Relaxed surfaces of Ca2Au3As (Cmce)

Miller indices refer to the conventional cell with roughly a = 9.1 Å, b = 15.7 Å, c = 7.5 Å. A slab's termination, or an adsorbate's site, needn't be the most stable one. Unless it was free, the lattice is the bulk crystal's, which may come from another functional.

A (021) slab (8 As, 24 Au and 16 Ca atoms), relaxed in r2SCAN with the first 24 atoms held:
48
Lattice="9.1001 0 0 -4.5501 10.7897 0 0 0 24.492" pbc="T T F"
As 4.55 2.161 10.635
Ca 0 9.705 10.645
Au 0 2.184 10.651
Ca 2.275 4.379 10.695
Ca 6.825 4.379 10.695
Au -2.36 7.527 10.674
Au 2.36 7.527 10.674
Ca 4.55 9.819 10.768
Au 2.36 1.177 11.555
Au 6.74 1.177 11.555
Au 0 6.544 11.605
As 4.55 6.53 11.58
Au 4.55 4.245 12.887
As 0 4.26 12.912
Au -2.19 9.613 12.937
Au 2.19 9.613 12.937
Ca 0 0.971 13.724
Ca 4.55 1.084 13.847
Au 2.19 3.262 13.818
Au 6.91 3.262 13.818
Ca -2.275 6.41 13.797
Ca 2.275 6.41 13.797
Au 4.55 8.606 13.841
As 0 8.629 13.857
As 4.55 10.034 7.466
Au 2.238 4.84 7.794
Au 6.863 4.84 7.794
Au 0 10.158 7.806
Ca 2.041 1.447 8.343
Ca 7.059 1.447 8.343
Ca 4.55 6.872 8.31
As 0 3.718 8.507
Ca 0 6.886 8.539
Au -2.439 9.187 8.516
Au 2.439 9.187 8.516
Au 4.55 3.711 8.617
Au 0 7.079 15.875
Au 2.111 1.603 15.976
Au 6.989 1.603 15.976
Ca 4.55 3.904 15.953
As 4.55 7.071 15.985
Ca -2.509 9.343 16.149
Ca 2.509 9.343 16.149
Ca 0 3.918 16.182
Au 4.55 0.632 16.686
Au -2.313 5.95 16.698
Au 2.313 5.95 16.698
As 0 0.756 17.026

A (131) slab (12 As, 36 Au and 24 Ca atoms), relaxed in r2SCAN with the first 29 atoms held:
72
Lattice="11.6745 0 0 -1.0344 11.6641 0 0 0 26.7405" pbc="T T F"
Au 6.03 1.652 11.391
Au 3.145 11.322 11.387
Au 3.74 5.482 11.453
Au 5.568 7.497 11.476
Au 11.482 2.003 11.717
Au 8.619 11.653 11.694
Au 9.191 5.834 11.78
Au -0.632 7.828 11.783
Ca 0.628 4.994 12.331
Ca 0.058 10.863 12.388
Ca 6.465 4.58 12.778
Ca 5.896 10.471 12.81
As 9.559 3.753 13.349
Au 8.982 9.508 13.342
Au 7.859 1.825 13.398
As 7.269 7.591 13.402
As 3.371 4.073 13.646
Au 2.782 9.839 13.649
Au 1.658 2.156 13.706
As 1.081 7.911 13.699
Ca 4.744 1.193 14.238
Ca 4.175 7.084 14.27
Ca 10.582 0.801 14.66
Ca 10.012 6.67 14.716
Au 11.272 3.836 15.264
Au 1.449 5.83 15.268
Au -0.842 9.661 15.33
Au 2.021 0.011 15.353
Au 5.072 4.168 15.572
Au 9.569 8.937 7.738
Au 7.16 7.757 7.971
Au 3.893 3.405 8.23
Au 1.546 7.363 8.165
Au 3.178 9.49 8.248
Au 1.741 1.834 8.427
Ca 5.373 0.669 8.62
Ca 4.548 6.447 8.641
Ca 11.04 0.148 8.958
Ca 10.533 6.252 9.031
As 1.517 11.251 9.276
As -0.151 3.265 9.376
Au 1.782 5.002 9.532
Au -0.137 9.309 9.559
Au 5.503 9.532 9.586
As 5.918 3.698 9.692
Au 7.474 5.69 9.709
As 7.065 11.553 9.669
Ca 8.755 2.874 10.415
Ca 8.345 8.7 10.494
Ca 2.499 8.241 10.915
Ca 3.031 2.502 10.988
Au 7.567 0.226 15.576
Au 6.978 6.142 15.568
Au 4.733 9.795 15.57
Ca 8.147 3.327 16.158
Ca 7.817 9.127 16.389
Ca 2.271 2.988 16.608
Ca 1.936 8.83 16.665
Au 3.258 6.028 17.31
Au 5.035 2.12 17.406
Au 8.895 6.489 17.487
As 4.944 8.044 17.51
As 3.306 0.21 17.558
Au 10.891 2.387 17.567
As 10.704 8.335 17.604
As 9.064 0.416 17.654
Ca 0.083 5.531 17.927
Ca -0.758 11.254 17.946
Ca 5.082 11.074 18.236
Ca 6.084 5.196 18.29
Au 7.343 2.236 18.791
Au 9.184 4.197 18.934

A (001) slab (8 As, 24 Au and 16 Ca atoms), relaxed in r2SCAN:
48
Lattice="9.1001 0 0 -4.5501 7.9332 0 0 0 29.6463" pbc="T T F"
Ca 2.374 3.803 7.86
Ca -0.006 0.075 7.988
As -0.004 5.285 8.843
Au 2.172 6.547 9.187
Au -2.144 6.575 9.209
Au 0.012 2.743 9.332
Au 4.58 5.205 9.267
Au 2.34 1.339 9.632
Au 6.775 1.314 9.612
As 4.574 2.633 9.552
Ca -2.149 4.171 11.058
Ca 0.003 7.707 11.189
Ca 4.536 7.708 11.231
Ca 2.142 4.227 11.262
Au 4.542 2.743 12.627
Au 2.213 1.348 12.713
Au 6.864 1.349 12.728
As -0.017 2.671 12.799
Au -2.377 6.599 13.249
Au -0.019 5.263 13.319
As 4.53 5.274 13.272
Au 2.34 6.614 13.294
Ca 4.534 0.304 14.693
Ca 6.8 3.678 14.788
Ca 2.25 3.678 14.858
Ca -0.017 0.304 14.953
Au 4.531 5.263 16.327
As -0.02 5.274 16.374
Au -2.21 6.614 16.353
Au 2.173 6.599 16.398
As 4.533 2.671 16.847
Au 2.314 1.349 16.918
Au 6.763 1.348 16.933
Au -0.008 2.743 17.019
Ca -2.408 4.227 18.385
Ca -0.015 7.708 18.415
Ca 4.553 7.707 18.457
Ca 2.401 4.171 18.588
Au 2.225 1.314 20.034
Au 6.89 1.339 20.014
As 0.024 2.633 20.095
Au 4.562 2.743 20.315
Au 0.03 5.205 20.379
Au 2.406 6.575 20.438
Au -2.378 6.547 20.459
As 4.546 5.285 20.803
Ca 4.544 0.075 21.659
Ca -2.176 3.803 21.786
